Relaxed crystal structures

LiMgNiFeO4 (I-4m2), relaxed in r2SCAN+U:
{"group": "I-4m2", "cell": {"a": 4.134, "c": 8.445}, "sites": [["Fe", "2a", 0, 0, 0], ["Li", "2b", 0, 0, 0.5], ["Ni", "2c", 0, 0.5, 0.25], ["Mg", "2d", 0, 0.5, 0.75], ["O", "4e", 0, 0, 0.237], ["O", "4f", 0, 0.5, -0.0009]]}

FeGaO3 (Cm), relaxed in r2SCAN+U:
{"group": "Cm", "cell": {"a": 12.432, "b": 3.061, "c": 11.743, "beta": 103.71}, "sites": [["Fe", "2a", 0.0905, 0, 0.3973], ["Fe", "2a", 0.3399, 0, 0.3419], ["Fe", "2a", 0.6552, 0, 0.1551], ["Fe", "2a", 0.6538, 0, 0.6597], ["Ga", "2a", 0.0846, 0, 0.8952], ["Ga", "2a", 0.3387, 0, 0.8434], ["Ga", "2a", 0.9062, 0, 0.1012], ["Ga", "2a", 0.904, 0, 0.6034], ["O", "2a", 0.1593, 0, 0.0495], ["O", "2a", 0.1588, 0, 0.5554], ["O", "2a", 0.8303, 0, 0.4479], ["O", "2a", 0.8359, 0, 0.9448], ["O", "2a", 0.4911, 0, 0.1267], ["O", "2a", 0.4896, 0, 0.6271], ["O", "2a", 0.4996, 0, 0.3729], ["O", "2a", 0.4997, 0, 0.8697], ["O", "2a", 0.8248, 0, 0.2154], ["O", "2a", 0.8244, 0, 0.7199], ["O", "2a", 0.1695, 0, 0.2796], ["O", "2a", 0.1716, 0, 0.7858]]}

Fe2GaCrO6 (Cm), relaxed in r2SCAN+U:
{"group": "Cm", "cell": {"a": 12.423, "b": 3.059, "c": 5.871, "beta": 103.69}, "sites": [["Fe", "2a", 0.0905, 0, 0.7946], ["Cr", "2a", 0.3406, 0, 0.6766], ["Ga", "2a", 0.9077, 0, 0.2002], ["Fe", "2a", 0.6575, 0, 0.3164], ["O", "2a", 0.1628, 0, 0.1082], ["O", "2a", 0.8354, 0, 0.8887], ["O", "2a", 0.4931, 0, 0.2546], ["O", "2a", 0.5001, 0, 0.745], ["O", "2a", 0.8285, 0, 0.4362], ["O", "2a", 0.1745, 0, 0.5646]]}

Fe2GaCrO6 (Cm), relaxed in r2SCAN:
{"group": "Cm", "cell": {"a": 12.42, "b": 3.043, "c": 5.849, "beta": 103.7}, "sites": [["Fe", "2a", 0.0905, 0, 0.7946], ["Cr", "2a", 0.3407, 0, 0.6781], ["Ga", "2a", 0.9085, 0, 0.2021], ["Fe", "2a", 0.6577, 0, 0.3161], ["O", "2a", 0.162, 0, 0.1075], ["O", "2a", 0.8354, 0, 0.8901], ["O", "2a", 0.4944, 0, 0.2561], ["O", "2a", 0.4991, 0, 0.7449], ["O", "2a", 0.8285, 0, 0.4368], ["O", "2a", 0.1748, 0, 0.5667]]}

Fe2GaCrO6 (Pna21), relaxed in r2SCAN+U:
{"group": "Pna2_1", "cell": {"a": 5.067, "b": 8.753, "c": 9.425}, "sites": [["Fe", "4a", 0.1737, 0.0325, 0], ["Fe", "4a", 0.191, 0.3487, 0.2128], ["Ga", "4a", 0.1753, 0.3484, 0.7963], ["Cr", "4a", 0.1849, 0.6636, 0.9885], ["O", "4a", 0.0155, 0.1701, 0.8562], ["O", "4a", 0.0102, 0.4871, 0.3661], ["O", "4a", 0.0194, 0.8264, 0.8725], ["O", "4a", 0.1528, 0.3379, 0.599], ["O", "4a", 0.1554, -0.0003, 0.5967], ["O", "4a", 0.1558, 0.6683, 0.6242]]}

Fe2GaCrO6 (R3), relaxed in r2SCAN+U:
{"group": "R3", "cell": {"a": 5.03, "c": 13.584}, "sites": [["Fe", "3a", 0, 0, 0.355], ["Fe", "3a", 0, 0, 0.8594], ["Ga", "3a", 0, 0, 0.1469], ["Cr", "3a", 0, 0, 0.653], ["O", "9b", 0.2993, -0.0082, 0.2496], ["O", "9b", 0.6921, -0.007, 0.7497]]}
